Relaxed structures from a DFT study of these cases:
- a 2-atom W cluster on bare α-Al2O3(0001)
- a single W adatom on bare α-Al2O3(0001)
- a 3-atom W cluster on bare α-Al2O3(0001)
- a 4-atom W cluster on bare α-Al2O3(0001)
- a 5-atom W cluster on bare α-Al2O3(0001)
- a 6-atom W cluster on bare α-Al2O3(0001)

They can include metastable forms and reference structures, such as a clean host or a free molecule. Learned potentials proposed many of the starting structures, and made any amorphous part.

A slab (Al56O84W, net moment 2 μB), relaxed in r2SCAN+rVV10 with the first 35 atoms held:
141
Lattice="12.5758 0 0 -6.2879 10.891 0 0 0 25.3" pbc="T T F"
Al 0.001 0 2
Al 8.085 1.556 2
Al 3.594 3.112 2
Al -0.897 4.668 2
Al 7.187 6.224 2
Al 2.696 7.78 2
Al -1.796 9.336 2
O 11.002 0.59 2.137
O 1.299 1.069 2.137
O 3.871 1.453 2.137
O 6.511 2.146 2.137
O 9.383 2.625 2.137
O -0.621 3.009 2.137
O 2.019 3.702 2.137
O 4.892 4.181 2.137
O 7.464 4.565 2.137
O -2.472 5.258 2.137
O 0.401 5.737 2.137
O 2.972 6.121 2.137
O 5.612 6.814 2.137
O -4.091 7.293 2.137
O -1.519 7.677 2.137
O 1.121 8.369 2.137
O 3.994 8.848 2.137
O 6.565 9.233 2.137
O -3.37 9.925 2.137
O -0.498 10.404 2.137
O 2.074 10.789 2.137
Al 5.39 1.038 3.002
Al 0.899 2.593 3.002
Al 8.984 4.149 3.002
Al 4.492 5.705 3.002
Al 0.001 7.261 3.002
Al -4.49 8.817 3.002
Al 3.594 10.373 3.002
Al 2.702 0.525 3.283
Al 10.778 2.077 3.285
Al 6.285 3.624 3.283
Al 1.798 5.184 3.285
Al -2.688 6.739 3.283
Al 5.383 8.3 3.271
Al 0.9 9.856 3.281
O 4.266 0.047 4.296
O 6.782 0.563 4.279
O 9.595 0.941 4.285
O -0.215 1.634 4.274
O 2.301 2.119 4.284
O 5.1 2.478 4.276
O 7.873 3.185 4.292
O 10.381 3.682 4.292
O 0.613 4.047 4.289
O 3.375 4.725 4.284
O 5.886 5.213 4.268
O 8.696 5.627 4.306
O -1.114 6.285 4.286
O 1.397 6.78 4.271
O 4.209 7.152 4.263
O 6.99 7.834 4.282
O -3.086 8.339 4.296
O -0.285 8.709 4.278
O 2.477 9.404 4.258
O 5.012 9.902 4.276
O -4.778 10.271 4.273
Al 2.69 7.78 5.136
Al 0 0.038 5.164
Al 8.071 1.56 5.191
Al 3.601 3.103 5.192
Al -0.892 4.671 5.192
Al 7.151 6.191 5.156
Al -1.766 9.324 5.199
Al -4.472 8.829 5.494
Al 5.388 1.039 5.597
Al 0.908 2.613 5.599
Al 8.994 4.148 5.605
Al 4.467 5.678 5.61
Al 0.007 7.251 5.595
Al 3.579 10.403 5.595
O 5.814 6.704 6.413
O 3.796 8.745 6.375
O 8.354 0.123 6.45
O 11.208 0.462 6.47
O 1.114 0.983 6.468
O 3.878 1.655 6.488
O 6.683 2.039 6.485
O 9.211 2.523 6.499
O -0.608 3.214 6.497
O 2.205 3.603 6.497
O 4.709 4.062 6.458
O 7.481 4.809 6.475
O -2.299 5.159 6.503
O 0.225 5.64 6.494
O 2.977 6.349 6.46
O -1.499 7.881 6.483
O 1.297 8.263 6.454
O 6.622 9.413 6.457
O -3.25 9.777 6.536
O -0.693 10.3 6.486
O 8.273 7.343 6.647
Al 5.348 8.302 7.205
Al 2.698 0.546 7.512
Al 10.776 2.039 7.516
Al 6.275 3.632 7.494
Al 1.844 5.199 7.514
Al 0.933 9.86 7.477
Al -2.655 6.739 7.552
Al 2.685 7.796 7.7
Al 0 0.013 7.755
Al 8.123 1.525 7.787
Al 3.612 3.159 7.789
Al -0.878 4.653 7.773
Al 7.14 6.191 7.791
Al -1.757 9.328 7.808
Al -4.441 8.79 8.164
O 4.285 7.351 8.483
O 2.348 9.318 8.547
O 5.139 9.71 8.513
O 6.972 0.439 8.631
O 9.638 1.04 8.634
O 2.483 2.022 8.641
O 5.12 2.696 8.642
O 7.699 3.073 8.623
O -2.014 3.547 8.642
O 0.644 4.255 8.645
O 3.258 4.697 8.636
O 6.003 5.119 8.588
O 8.686 5.804 8.64
O 1.613 6.693 8.632
O -2.891 8.224 8.635
O -0.233 8.908 8.635
O -4.775 10.433 8.564
O -2.182 10.867 8.626
O -0.385 1.51 8.651
O -1.265 6.176 8.66
O 6.724 7.806 8.658
Al 5.403 1.041 8.785
Al 0.906 2.596 8.806
Al 8.989 4.146 8.802
Al 0.031 7.252 8.819
Al 3.607 10.299 9.211
Al 4.516 5.709 9.299
W 5.237 8.134 10.111

A slab (Al56O84W, net moment 2 μB), relaxed in r2SCAN+rVV10 with the first 35 atoms held:
141
Lattice="12.5758 0 0 -6.2879 10.891 0 0 0 25.3" pbc="T T F"
Al 0.001 0 2
Al 8.085 1.556 2
Al 3.594 3.112 2
Al -0.897 4.668 2
Al 7.187 6.224 2
Al 2.696 7.78 2
Al -1.796 9.336 2
O 11.002 0.59 2.137
O 1.299 1.069 2.137
O 3.871 1.453 2.137
O 6.511 2.146 2.137
O 9.383 2.625 2.137
O -0.621 3.009 2.137
O 2.019 3.702 2.137
O 4.892 4.181 2.137
O 7.464 4.565 2.137
O -2.472 5.258 2.137
O 0.401 5.737 2.137
O 2.972 6.121 2.137
O 5.612 6.814 2.137
O -4.091 7.293 2.137
O -1.519 7.677 2.137
O 1.121 8.369 2.137
O 3.994 8.848 2.137
O 6.565 9.233 2.137
O -3.37 9.925 2.137
O -0.498 10.404 2.137
O 2.074 10.789 2.137
Al 5.39 1.038 3.002
Al 0.899 2.593 3.002
Al 8.984 4.149 3.002
Al 4.492 5.705 3.002
Al 0.001 7.261 3.002
Al -4.49 8.817 3.002
Al 3.594 10.373 3.002
Al 2.701 0.515 3.285
Al 10.773 2.077 3.272
Al 6.29 3.633 3.283
Al 1.803 5.192 3.285
Al -2.696 6.745 3.287
Al 5.386 8.292 3.285
Al 0.9 9.851 3.286
O 4.275 0.06 4.286
O 6.787 0.557 4.271
O 9.598 0.929 4.263
O -0.197 1.609 4.282
O 2.304 2.116 4.296
O 5.104 2.486 4.277
O 7.866 3.181 4.259
O 10.402 3.678 4.276
O 0.612 4.048 4.274
O 3.368 4.714 4.296
O 5.885 5.231 4.279
O 8.697 5.609 4.285
O -1.113 6.3 4.274
O 1.402 6.786 4.285
O 4.2 7.146 4.276
O 6.975 7.852 4.292
O -3.092 8.351 4.292
O -0.286 8.715 4.29
O 2.477 9.393 4.285
O 4.988 9.881 4.269
O -4.779 10.294 4.306
Al 8.079 1.557 5.136
Al 3.624 3.101 5.198
Al -0.897 4.705 5.163
Al 7.173 6.228 5.192
Al 2.701 7.769 5.193
Al -1.791 9.339 5.193
Al 6.254 10.858 5.158
Al 0.918 2.604 5.498
Al 5.396 1.027 5.597
Al 8.968 4.181 5.598
Al 4.49 5.707 5.599
Al 0.009 7.281 5.601
Al -4.479 8.815 5.607
Al 3.569 10.345 5.611
O 11.203 0.483 6.413
O 9.187 2.521 6.374
O 8.366 0.127 6.461
O 3.89 1.657 6.484
O 6.686 2.04 6.455
O -0.566 3.188 6.458
O 2.139 3.556 6.537
O 4.697 4.077 6.486
O 7.454 4.789 6.45
O -2.266 5.132 6.47
O 0.216 5.651 6.469
O 2.979 6.322 6.488
O 5.784 6.707 6.487
O 8.312 7.192 6.501
O -1.507 7.881 6.499
O 1.306 8.27 6.5
O 3.814 8.728 6.457
O 6.585 9.476 6.477
O -3.197 9.826 6.505
O -0.673 10.308 6.495
O 1.087 1.115 6.646
Al 10.737 2.078 7.204
Al 6.323 3.637 7.479
Al 1.8 5.215 7.511
Al -2.7 6.706 7.519
Al 5.377 8.3 7.494
Al 0.946 9.868 7.515
Al 2.735 0.514 7.552
Al 8.074 1.574 7.702
Al 3.632 3.105 7.807
Al -0.899 4.679 7.755
Al 7.224 6.192 7.788
Al 2.714 7.83 7.791
Al -1.775 9.32 7.774
Al 6.243 10.859 7.792
Al 0.948 2.568 8.177
O 9.674 1.128 8.484
O 7.736 3.095 8.549
O 10.527 3.486 8.518
O 7.003 0.47 8.633
O 2.499 2 8.636
O 5.154 2.686 8.637
O 0.613 4.211 8.567
O 3.207 4.643 8.627
O 6.073 5.107 8.633
O 8.739 5.709 8.639
O 1.586 6.692 8.642
O 4.222 7.364 8.645
O 6.801 7.74 8.625
O -2.911 8.215 8.645
O -0.253 8.922 8.647
O 2.358 9.365 8.642
O 5.108 9.787 8.593
O -4.788 10.47 8.642
O -0.46 1.581 8.664
O -1.284 6.177 8.653
O -2.162 10.844 8.661
Al 5.421 1.03 8.823
Al 4.504 5.709 8.788
Al 0.007 7.262 8.808
Al -4.485 8.813 8.808
Al 8.992 4.077 9.218
Al 3.618 10.378 9.297
W 10.625 1.925 10.112

A slab (Al56O84W, net moment 2 μB), relaxed in PBEsol with the first 35 atoms held:
141
Lattice="12.5758 0 0 -6.2879 10.891 0 0 0 25.3" pbc="T T F"
Al 0.001 0 2
Al 8.085 1.556 2
Al 3.594 3.112 2
Al -0.897 4.668 2
Al 7.187 6.224 2
Al 2.696 7.78 2
Al -1.796 9.336 2
O 11.002 0.59 2.137
O 1.299 1.069 2.137
O 3.871 1.453 2.137
O 6.511 2.146 2.137
O 9.383 2.625 2.137
O -0.621 3.009 2.137
O 2.019 3.702 2.137
O 4.892 4.181 2.137
O 7.464 4.565 2.137
O -2.472 5.258 2.137
O 0.401 5.737 2.137
O 2.972 6.121 2.137
O 5.612 6.814 2.137
O -4.091 7.293 2.137
O -1.519 7.677 2.137
O 1.121 8.369 2.137
O 3.994 8.848 2.137
O 6.565 9.233 2.137
O -3.37 9.925 2.137
O -0.498 10.404 2.137
O 2.074 10.789 2.137
Al 5.39 1.038 3.002
Al 0.899 2.593 3.002
Al 8.984 4.149 3.002
Al 4.492 5.705 3.002
Al 0.001 7.261 3.002
Al -4.49 8.817 3.002
Al 3.594 10.373 3.002
Al 2.701 0.515 3.296
Al 10.773 2.077 3.284
Al 6.289 3.634 3.295
Al 1.804 5.193 3.296
Al -2.696 6.745 3.299
Al 5.386 8.291 3.298
Al 0.9 9.851 3.298
O 4.273 0.06 4.297
O 6.784 0.554 4.28
O 9.601 0.927 4.272
O -0.197 1.61 4.289
O 2.305 2.113 4.305
O 5.105 2.486 4.287
O 7.864 3.183 4.266
O 10.403 3.677 4.284
O 0.615 4.049 4.28
O 3.367 4.715 4.306
O 5.884 5.229 4.288
O 8.698 5.611 4.295
O -1.113 6.305 4.283
O 1.403 6.786 4.294
O 4.203 7.146 4.285
O 6.974 7.852 4.304
O -3.093 8.348 4.304
O -0.285 8.717 4.301
O 2.475 9.393 4.294
O 4.987 9.878 4.279
O -4.776 10.294 4.318
Al 8.077 1.556 5.145
Al 3.624 3.102 5.213
Al -0.896 4.707 5.173
Al 7.172 6.226 5.209
Al 2.704 7.77 5.207
Al -1.792 9.338 5.208
Al 6.255 10.857 5.171
Al 0.92 2.605 5.506
Al 5.394 1.027 5.61
Al 8.969 4.181 5.611
Al 4.491 5.707 5.612
Al 0.011 7.283 5.614
Al -4.481 8.812 5.623
Al 3.568 10.345 5.626
O 11.207 0.482 6.43
O 9.183 2.52 6.384
O 8.363 0.127 6.476
O 3.888 1.655 6.506
O 6.681 2.04 6.474
O -0.558 3.191 6.468
O 4.698 4.079 6.508
O 7.454 4.789 6.469
O -2.263 5.133 6.484
O 0.22 5.655 6.488
O 2.983 6.322 6.511
O 5.782 6.704 6.513
O 8.314 7.189 6.528
O -1.506 7.878 6.522
O 1.305 8.271 6.521
O 3.814 8.729 6.477
O 6.583 9.473 6.502
O -3.203 9.824 6.53
O -0.674 10.31 6.519
O 2.14 3.556 6.553
O 1.08 1.12 6.673
Al 10.738 2.082 7.214
Al 6.323 3.636 7.505
Al 1.802 5.218 7.538
Al 5.376 8.3 7.527
Al 0.949 9.869 7.544
Al 2.729 0.515 7.583
Al -2.7 6.697 7.552
Al 8.076 1.574 7.722
Al 3.63 3.104 7.835
Al -0.895 4.681 7.776
Al 7.231 6.183 7.823
Al 2.717 7.834 7.819
Al -1.778 9.318 7.802
Al 6.231 10.861 7.822
Al 0.948 2.578 8.177
O 9.684 1.124 8.493
O 10.538 3.476 8.523
O 7.73 3.089 8.58
O 0.618 4.22 8.598
O 5.104 9.786 8.636
O 7.015 0.467 8.669
O -0.47 1.598 8.705
O 2.494 1.999 8.672
O 5.154 2.692 8.672
O 3.198 4.64 8.661
O 6.081 5.096 8.672
O 8.747 5.692 8.68
O -1.288 6.171 8.689
O 1.595 6.688 8.677
O 4.223 7.375 8.685
O 6.793 7.732 8.663
O -2.906 8.205 8.682
O -0.254 8.935 8.683
O 2.353 9.365 8.676
O -4.796 10.483 8.68
O -2.176 10.838 8.699
Al 5.42 1.026 8.808
Al 4.505 5.71 8.769
Al 0.009 7.265 8.793
Al -4.487 8.815 8.792
Al 9.01 4.045 9.266
Al 3.609 10.377 9.371
W 10.621 1.907 10.103

A slab (Al56O84W, net moment 2 μB), relaxed in rev-vdW-DF2 with the first 35 atoms held:
141
Lattice="12.5758 0 0 -6.2879 10.891 0 0 0 25.3" pbc="T T F"
Al 0.001 0 2
Al 8.085 1.556 2
Al 3.594 3.112 2
Al -0.897 4.668 2
Al 7.187 6.224 2
Al 2.696 7.78 2
Al -1.796 9.336 2
O 11.002 0.59 2.137
O 1.299 1.069 2.137
O 3.871 1.453 2.137
O 6.511 2.146 2.137
O 9.383 2.625 2.137
O -0.621 3.009 2.137
O 2.019 3.702 2.137
O 4.892 4.181 2.137
O 7.464 4.565 2.137
O -2.472 5.258 2.137
O 0.401 5.737 2.137
O 2.972 6.121 2.137
O 5.612 6.814 2.137
O -4.091 7.293 2.137
O -1.519 7.677 2.137
O 1.121 8.369 2.137
O 3.994 8.848 2.137
O 6.565 9.233 2.137
O -3.37 9.925 2.137
O -0.498 10.404 2.137
O 2.074 10.789 2.137
Al 5.39 1.038 3.002
Al 0.899 2.593 3.002
Al 8.984 4.149 3.002
Al 4.492 5.705 3.002
Al 0.001 7.261 3.002
Al -4.49 8.817 3.002
Al 3.594 10.373 3.002
Al 2.701 0.515 3.305
Al 10.774 2.077 3.292
Al 6.289 3.634 3.302
Al 1.804 5.193 3.304
Al -2.696 6.746 3.306
Al 5.387 8.291 3.305
Al 0.9 9.851 3.306
O 4.273 0.06 4.306
O 6.786 0.553 4.29
O 9.6 0.929 4.282
O -0.199 1.609 4.302
O 2.305 2.112 4.317
O 5.105 2.486 4.296
O 7.864 3.183 4.276
O 10.402 3.676 4.294
O 0.616 4.049 4.292
O 3.367 4.716 4.316
O 5.886 5.229 4.299
O 8.698 5.612 4.304
O -1.115 6.301 4.292
O 1.402 6.784 4.304
O 4.203 7.148 4.296
O 6.973 7.853 4.312
O -3.092 8.348 4.311
O -0.285 8.717 4.309
O 2.475 9.393 4.304
O 4.988 9.879 4.288
O -4.776 10.295 4.328
Al 8.077 1.558 5.158
Al 3.625 3.102 5.224
Al -0.896 4.705 5.185
Al 7.173 6.229 5.219
Al 2.701 7.769 5.217
Al -1.792 9.338 5.218
Al 6.255 10.857 5.183
Al 0.921 2.605 5.531
Al 5.395 1.026 5.629
Al 8.968 4.182 5.625
Al 4.492 5.708 5.633
Al 0.008 7.281 5.634
Al -4.479 8.814 5.642
Al 3.568 10.345 5.641
O 9.184 2.521 6.405
O 8.364 0.124 6.498
O 11.204 0.484 6.45
O 3.886 1.654 6.522
O 6.683 2.042 6.491
O -0.567 3.19 6.488
O 4.703 4.076 6.524
O 7.453 4.787 6.488
O -2.267 5.135 6.505
O 0.22 5.649 6.504
O 2.978 6.323 6.526
O 5.786 6.709 6.529
O 8.315 7.19 6.543
O -1.512 7.877 6.539
O 1.305 8.271 6.536
O 3.818 8.729 6.496
O 6.582 9.474 6.519
O -3.199 9.828 6.546
O -0.671 10.305 6.535
O 2.145 3.562 6.572
O 1.086 1.115 6.695
Al 10.736 2.081 7.239
Al 6.324 3.635 7.523
Al 5.378 8.3 7.545
Al 2.733 0.513 7.596
Al 1.802 5.218 7.55
Al -2.702 6.703 7.568
Al 0.945 9.866 7.559
Al 8.075 1.573 7.747
Al -0.899 4.68 7.797
Al 7.228 6.188 7.841
Al 2.715 7.83 7.838
Al -1.777 9.317 7.821
Al 6.234 10.857 7.842
Al 3.635 3.105 7.851
Al 0.95 2.572 8.253
O 9.682 1.123 8.532
O 7.732 3.091 8.607
O 10.532 3.479 8.56
O 0.615 4.22 8.627
O 7.009 0.467 8.697
O -0.466 1.591 8.737
O 2.506 1.998 8.703
O 5.155 2.689 8.701
O 3.203 4.64 8.688
O 6.077 5.102 8.7
O 8.743 5.699 8.707
O -1.286 6.172 8.717
O 1.591 6.689 8.704
O 4.221 7.369 8.711
O 6.798 7.735 8.694
O -2.91 8.211 8.711
O -0.256 8.926 8.712
O 2.35 9.36 8.702
O 5.103 9.788 8.664
O -4.794 10.478 8.71
O -2.168 10.839 8.726
Al 5.422 1.028 8.903
Al 4.504 5.708 8.873
Al 0.009 7.261 8.892
Al -4.487 8.815 8.893
Al 9.002 4.056 9.302
Al 3.604 10.373 9.395
W 10.624 1.915 10.165

A slab (Al56O84W2), relaxed in r2SCAN+rVV10 with the first 35 atoms held:
142
Lattice="12.5758 0 0 -6.2879 10.891 0 0 0 25.3" pbc="T T F"
Al 0.001 0 2
Al 8.085 1.556 2
Al 3.594 3.112 2
Al -0.897 4.668 2
Al 7.187 6.224 2
Al 2.696 7.78 2
Al -1.796 9.336 2
O 11.002 0.59 2.137
O 1.299 1.069 2.137
O 3.871 1.453 2.137
O 6.511 2.146 2.137
O 9.383 2.625 2.137
O -0.621 3.009 2.137
O 2.019 3.702 2.137
O 4.892 4.181 2.137
O 7.464 4.565 2.137
O -2.472 5.258 2.137
O 0.401 5.737 2.137
O 2.972 6.121 2.137
O 5.612 6.814 2.137
O -4.091 7.293 2.137
O -1.519 7.677 2.137
O 1.121 8.369 2.137
O 3.994 8.848 2.137
O 6.565 9.233 2.137
O -3.37 9.925 2.137
O -0.498 10.404 2.137
O 2.074 10.789 2.137
Al 5.39 1.038 3.002
Al 0.899 2.593 3.002
Al 8.984 4.149 3.002
Al 4.492 5.705 3.002
Al 0.001 7.261 3.002
Al -4.49 8.817 3.002
Al 3.594 10.373 3.002
Al 2.697 0.525 3.283
Al 10.778 2.075 3.283
Al 6.289 3.628 3.287
Al 1.799 5.189 3.286
Al -2.692 6.736 3.276
Al 5.384 8.299 3.286
Al 0.904 9.853 3.285
O 4.261 0.054 4.298
O 6.785 0.56 4.287
O 9.597 0.924 4.277
O -0.213 1.621 4.274
O 2.303 2.118 4.283
O 5.096 2.485 4.287
O 7.864 3.174 4.285
O 10.381 3.67 4.264
O 0.616 4.045 4.271
O 3.378 4.729 4.288
O 5.886 5.222 4.279
O 8.683 5.613 4.283
O -1.11 6.292 4.265
O 1.407 6.784 4.283
O 4.204 7.155 4.286
O 6.972 7.839 4.281
O -3.091 8.354 4.28
O -0.275 8.716 4.271
O 2.491 9.396 4.277
O 5.014 9.892 4.297
O -4.784 10.27 4.288
Al -0.895 4.668 5.144
Al -0.002 0.03 5.191
Al 8.09 1.546 5.184
Al 3.591 3.114 5.188
Al 7.159 6.206 5.177
Al 2.7 7.785 5.19
Al -1.765 9.328 5.166
Al -4.5 8.824 5.499
Al 5.388 1.046 5.598
Al 0.903 2.605 5.589
Al 8.974 4.129 5.606
Al 4.476 5.702 5.599
Al 0.03 7.256 5.606
Al 3.594 10.365 5.594
O 9.193 2.499 6.442
O -2.286 5.156 6.398
O -1.519 7.902 6.42
O 8.37 0.094 6.484
O 11.19 0.465 6.482
O 1.108 0.986 6.475
O 3.874 1.659 6.495
O 6.682 2.04 6.493
O -0.616 3.214 6.451
O 2.19 3.597 6.49
O 4.713 4.091 6.497
O 7.484 4.808 6.491
O 0.202 5.628 6.463
O 2.968 6.329 6.497
O 5.782 6.689 6.478
O 8.307 7.244 6.484
O 1.313 8.27 6.46
O 3.815 8.751 6.491
O 6.641 9.4 6.541
O -0.708 10.303 6.479
O -3.276 9.758 6.571
Al -2.663 6.73 7.266
Al 2.684 0.553 7.523
Al 10.757 2.092 7.466
Al 6.322 3.636 7.513
Al 1.762 5.211 7.502
Al 5.369 8.273 7.511
Al 0.9 9.837 7.489
Al -0.918 4.644 7.708
Al -0.012 0.032 7.797
Al 8.092 1.585 7.772
Al 3.596 3.135 7.769
Al 7.2 6.203 7.784
Al 2.649 7.766 7.783
Al -1.762 9.322 7.78
Al -4.511 8.865 8.185
O 10.511 3.573 8.53
O -1.318 6.227 8.527
O 6.964 0.451 8.621
O 9.607 1.139 8.625
O -0.413 1.556 8.632
O 2.469 2.036 8.645
O 5.117 2.706 8.639
O 7.736 3.124 8.623
O 0.584 4.267 8.627
O 3.181 4.652 8.64
O 8.807 5.793 8.609
O 1.5 6.686 8.642
O 4.192 7.354 8.64
O 6.821 7.747 8.584
O -2.947 8.192 8.6
O -0.265 8.865 8.604
O 2.288 9.3 8.643
O 5.159 9.783 8.622
O -4.77 10.5 8.615
O -2.183 10.855 8.626
O 6.079 5.124 8.659
Al 5.394 1.045 8.783
Al 0.889 2.615 8.797
Al 4.494 5.702 8.794
Al 3.585 10.37 8.77
Al -0.026 7.26 9.212
Al 9.026 4.102 9.255
W -2.566 6.562 10.225
W -2.647 4.934 11.658

A slab (Al56O84W2, net moment 2 μB), relaxed in r2SCAN+rVV10 with the first 35 atoms held:
142
Lattice="12.5758 0 0 -6.2879 10.891 0 0 0 25.3" pbc="T T F"
Al 0.001 0 2
Al 8.085 1.556 2
Al 3.594 3.112 2
Al -0.897 4.668 2
Al 7.187 6.224 2
Al 2.696 7.78 2
Al -1.796 9.336 2
O 11.002 0.59 2.137
O 1.299 1.069 2.137
O 3.871 1.453 2.137
O 6.511 2.146 2.137
O 9.383 2.625 2.137
O -0.621 3.009 2.137
O 2.019 3.702 2.137
O 4.892 4.181 2.137
O 7.464 4.565 2.137
O -2.472 5.258 2.137
O 0.401 5.737 2.137
O 2.972 6.121 2.137
O 5.612 6.814 2.137
O -4.091 7.293 2.137
O -1.519 7.677 2.137
O 1.121 8.369 2.137
O 3.994 8.848 2.137
O 6.565 9.233 2.137
O -3.37 9.925 2.137
O -0.498 10.404 2.137
O 2.074 10.789 2.137
Al 5.39 1.038 3.002
Al 0.899 2.593 3.002
Al 8.984 4.149 3.002
Al 4.492 5.705 3.002
Al 0.001 7.261 3.002
Al -4.49 8.817 3.002
Al 3.594 10.373 3.002
Al 2.698 0.516 3.284
Al 10.774 2.073 3.278
Al 6.292 3.63 3.286
Al 1.801 5.193 3.284
Al -2.697 6.744 3.279
Al 5.387 8.297 3.288
Al 0.9 9.852 3.287
O 4.272 0.065 4.283
O 6.794 0.561 4.282
O 9.598 0.93 4.276
O -0.21 1.614 4.281
O 2.303 2.127 4.295
O 5.11 2.488 4.28
O 7.873 3.175 4.287
O 10.394 3.667 4.27
O 0.612 4.039 4.27
O 3.363 4.712 4.308
O 5.882 5.221 4.287
O 8.687 5.604 4.282
O -1.114 6.295 4.258
O 1.406 6.783 4.279
O 4.199 7.147 4.287
O 6.968 7.845 4.289
O -3.101 8.351 4.278
O -0.282 8.719 4.273
O 2.488 9.398 4.277
O 4.999 9.891 4.281
O -4.784 10.283 4.295
Al -0.898 4.691 5.119
Al 8.094 1.548 5.181
Al 3.625 3.092 5.19
Al 7.167 6.217 5.183
Al 2.694 7.783 5.19
Al -1.79 9.341 5.174
Al 6.271 10.885 5.191
Al 0.893 2.595 5.518
Al 5.407 1.032 5.598
Al 8.97 4.135 5.607
Al 4.473 5.705 5.604
Al 0.021 7.279 5.613
Al -4.494 8.832 5.575
Al 3.586 10.36 5.591
O -2.287 5.15 6.408
O 0.213 5.627 6.433
O -1.531 7.907 6.413
O 8.378 0.105 6.485
O 11.178 0.466 6.469
O 1.115 1.03 6.519
O 3.888 1.667 6.472
O 6.695 2.043 6.477
O 9.216 2.516 6.463
O -0.591 3.199 6.483
O 4.681 4.082 6.499
O 7.475 4.793 6.492
O 2.966 6.32 6.502
O 5.784 6.693 6.488
O 8.298 7.2 6.482
O 1.323 8.272 6.454
O 3.817 8.749 6.482
O 6.587 9.447 6.495
O -3.209 9.803 6.509
O -0.68 10.307 6.475
O 2.078 3.554 6.603
Al -2.687 6.756 7.313
Al 2.732 0.514 7.514
Al 10.767 2.059 7.459
Al 6.315 3.627 7.498
Al 5.38 8.286 7.485
Al 0.901 9.833 7.495
Al -0.908 4.711 7.643
Al 1.754 5.249 7.557
Al -0.006 0.009 7.794
Al 8.093 1.573 7.763
Al 3.612 3.113 7.807
Al 7.222 6.194 7.791
Al 2.658 7.778 7.784
Al -1.743 9.3 7.773
Al 0.938 2.617 8.233
O -1.28 6.293 8.439
O 6.979 0.451 8.626
O 9.618 1.155 8.632
O -0.393 1.575 8.578
O 2.487 1.993 8.619
O 5.135 2.684 8.641
O 7.707 3.1 8.606
O -2.033 3.616 8.578
O 3.181 4.648 8.648
O 1.512 6.706 8.644
O 4.206 7.364 8.631
O 6.806 7.732 8.623
O -2.909 8.184 8.63
O -0.237 8.868 8.589
O 2.307 9.313 8.64
O 5.169 9.784 8.638
O -4.763 10.482 8.627
O -2.166 10.832 8.635
O 0.521 4.25 8.658
O 6.073 5.116 8.65
O 8.792 5.777 8.689
Al -4.484 8.826 8.681
Al 5.406 1.024 8.823
Al 4.49 5.709 8.791
Al 3.597 10.383 8.797
Al 8.927 4.083 9.301
Al 0.02 7.303 9.346
W -2.134 6.219 10.299
W -1.468 4.122 10.557
